Relaxed crystal structures

Rh4SbTe7 (R3), relaxed in optB86b-vdW:
{"group": "R3", "cell": {"a": 9.163, "c": 11.235}, "sites": [["Rh", "3a", 0, 0, 0], ["Rh", "9b", 0.1662, 0.3314, 0.3332], ["Sb", "3a", 0, 0, 0.3704], ["Te", "3a", 0, 0, 0.6271], ["Te", "9b", 0.9231, 0.3437, 0.2104], ["Te", "9b", 0.0785, 0.658, 0.7898]]}

Pt4SbTe7 (P3m1), relaxed in optB86b-vdW:
{"group": "P3m1", "cell": {"a": 8.138, "c": 5.213}, "sites": [["Pt", "1a", 0, 0, 0], ["Pt", "3d", 0.4998, 0.5002, 0.0013], ["Sb", "1c", "2/3", "1/3", 0.261], ["Te", "3d", 0.1677, 0.8323, 0.2601], ["Te", "1b", "1/3", "2/3", 0.7235], ["Te", "3d", 0.8311, 0.1689, 0.7437]]}

RuTe2 (Pa-3), relaxed in optB86b-vdW:
{"group": "Pa-3", "cell": {"a": 6.435}, "sites": [["Ru", "4a", 0, 0, 0], ["Te", "8c", 0.3721, 0.3721, 0.3721]]}

Rh3Te4 (C2/m), relaxed in optB86b-vdW:
{"group": "I2/m", "cell": {"a": 6.855, "b": 4.007, "c": 11.241, "beta": 92.68}, "sites": [["Rh", "2a", 0, 0, 0], ["Rh", "4i", 0.9827, 0, 0.2644], ["Te", "4i", 0.3448, 0, 0.366], ["Te", "4i", 0.3357, 0, 0.8812]]}

Rh4GeTe7 (R3), relaxed in optB86b-vdW:
{"group": "R3", "cell": {"a": 9.061, "c": 11.176}, "sites": [["Rh", "3a", 0, 0, 0], ["Rh", "9b", 0.1618, 0.3226, 0.3368], ["Ge", "3a", 0, 0, 0.375], ["Te", "3a", 0, 0, 0.6232], ["Te", "9b", 0.9243, 0.3412, 0.2106], ["Te", "9b", 0.0781, 0.6564, 0.7927]]}

Rh4SbTe7 (P3m1), relaxed in optB86b-vdW:
{"group": "P3m1", "cell": {"a": 7.81, "c": 5.45}, "sites": [["Rh", "1a", 0, 0, 0], ["Rh", "3d", 0.4963, 0.5037, 0.0014], ["Sb", "1c", "2/3", "1/3", 0.2526], ["Te", "3d", 0.1659, 0.8341, 0.2609], ["Te", "1b", "1/3", "2/3", 0.7278], ["Te", "3d", 0.8307, 0.1693, 0.7476]]}

Rh4AsTe7 (R3), relaxed in optB86b-vdW:
{"group": "R3", "cell": {"a": 9.057, "c": 11.227}, "sites": [["Rh", "3a", 0, 0, 0], ["Rh", "9b", 0.161, 0.3205, 0.3364], ["As", "3a", 0, 0, 0.3779], ["Te", "3a", 0, 0, 0.6254], ["Te", "9b", 0.9237, 0.3434, 0.2111], ["Te", "9b", 0.0801, 0.6576, 0.7925]]}

BiPd4Te7 (P3m1), relaxed in optB86b-vdW:
{"group": "P3m1", "cell": {"a": 8.162, "c": 5.198}, "sites": [["Pd", "1a", 0, 0, 0], ["Pd", "3d", 0.4965, 0.5035, -0.0073], ["Bi", "1c", "2/3", "1/3", 0.2729], ["Te", "3d", 0.1693, 0.8307, 0.2594], ["Te", "1b", "1/3", "2/3", 0.6964], ["Te", "3d", 0.8305, 0.1695, 0.7422]]}

GaTe (P63/mmc), relaxed in optB86b-vdW:
{"group": "P6_3/mmc", "cell": {"a": 4.099, "c": 16.905}, "sites": [["Ga", "4f", "1/3", "2/3", 0.1775], ["Te", "4f", "1/3", "2/3", 0.6015]]}

SnIr4Te7 (R3), relaxed in optB86b-vdW:
{"group": "R3", "cell": {"a": 9.213, "c": 11.149}, "sites": [["Ir", "3a", 0, 0, 0], ["Ir", "9b", 0.1675, 0.3335, 0.3332], ["Sn", "3a", 0, 0, 0.3679], ["Te", "3a", 0, 0, 0.6248], ["Te", "9b", 0.9242, 0.3426, 0.2099], ["Te", "9b", 0.0762, 0.657, 0.7897]]}

Rh4SbTe7 (R3), relaxed in r2SCAN:
{"group": "R3", "cell": {"a": 9.169, "c": 11.248}, "sites": [["Rh", "3a", 0, 0, 0], ["Rh", "9b", 0.1661, 0.3309, 0.3332], ["Sb", "3a", 0, 0, 0.3719], ["Te", "3a", 0, 0, 0.6262], ["Te", "9b", 0.9226, 0.3424, 0.21], ["Te", "9b", 0.0794, 0.6595, 0.7903]]}
